Monoclinic Li5AgO4 from first principles

Li5AgO4 was built from Li5CuO4 (C2/m; itself a constructed crystal) by replacing Cu by Ag.

Method
Structure relaxed by r2SCAN in the program VASP. Also run on that structure: the hybrid HSE06 (VASP). Relaxed separately: PBEsol (VASP) and the machine-learned potential SevenNet-l3i5.

Computing times, on virtual CPUs of a shared Intel Xeon server
Method | k-points | One run
r2SCAN (VASP) | 6×6×5 | 4.9 min on 1 CPU
PBEsol (VASP) | 6×6×5 | 1.9 min on 1 CPU
SCAN (VASP) | 6×6×5 | 6.4 min on 1 CPU
TM (VASP) | 6×6×5 | 45 min on 1 CPU
r2SCANh (VASP) | 3×3×3 | 7.4 min on 4 CPUs
HSE06 (VASP) | 8×8×8 | 75 min on 16 CPUs
HSE06+BSE (VASP) | 7×7×6 | 49 min on 16 CPUs
SevenNet-l3i5 | n/a | 1 s on 1 CPU
One run is the wall time to compute the 10-atom cell from scratch, at fixed geometry with those k-points, plus any analysis of its bands, orbitals and charges, which differs between methods. HSE06 (VASP) takes its exact exchange from every second k-point along each axis. The time of a method with +BSE in its name includes its semilocal bands and screening, but not the run whose gap it borrows.

Optical values are for the mean permittivity over polarisations, from direct transitions, broadened by 0.1 eV or more, and lack excitons, local fields and phonons. They have a k-mesh of their own (10×10×8), which can leave them a few per cent off. For HSE06 they come from the transitions of r2SCAN, all moved by the difference between the direct gaps, which can jump by a few tenths of an eV where that gap changes its k-point or its bands. The onset of absorption is not the band gap. In tests on known crystals, it was typically 23% too low in PBEsol and 8% too low in r2SCAN, but 9% too high with the hybrid HSE06. In tests on transparent crystals, the index at 589 nm was typically 11% too high in PBEsol and 6% too high in r2SCAN, and 3 or 4% off with the hybrid HSE06.

Structure
The crystal is monoclinic (C2/m). Its primitive cell in extended XYZ format, in Å:
10
Lattice="2.3358 -4.7378 0.0554 2.3358 4.7378 0.0554 -1.1077 0 4.5156" pbc="T T T"
Li 0 0 0
Li 2.336 -2.093 0.055
Li 2.336 2.093 0.055
Li 1.782 -2.734 2.313
Li 1.782 2.734 2.313
O 2.646 -1.393 3.468
O 0.918 1.393 1.159
O 0.918 -1.393 1.159
O 2.646 1.393 3.468
Ag 1.782 0 2.313

Li has 4 O at 1.93 to 2.03 Å; Ag has 4 O at 2.00 Å.

Properties
Property | r2SCAN | HSE06 | PBEsol | SevenNet-l3i5
Band gap (eV) | 1.73 | 2.93 | 1.43 | n/a
Formation energy (eV/atom) | −1.665 | n/a | −1.549 | −1.463
Volume per atom (Å³) | 10.05 | n/a | 10.09 | 10.65
Onset of strong absorption (10 per μm), in eV | 2.32 | 3.55 | 2.09 | n/a
Reflectance at 589 nm (%) | 21.9 | 12.6 | 28.4 | n/a
Refractive index at 589 nm | 2.75 | 2.10 | 3.19 | n/a

In r2SCAN the gap is direct; the valence edge is mainly O p and Ag d; the conduction edge is mainly Ag d and O p. Excitons were added by the Bethe-Salpeter equation (HSE06+BSE, in VASP), on r2SCAN bands moved rigidly to the gap of HSE06. In tests, such excitons' binding energies lay 10 to 90% above those of published calculations. The ions are held still. In a polar crystal their screening weakens the real binding, at times severalfold if it is well under 1 eV. In HSE06+BSE, the lowest direct exciton's binding energy is 1.82 eV. The binding energy counts from the smallest direct gap, and that exciton is dark or weak.

Stability
At 0 K, SevenNet-l3i5 finds no imaginary vibration in a supercell of 80 atoms.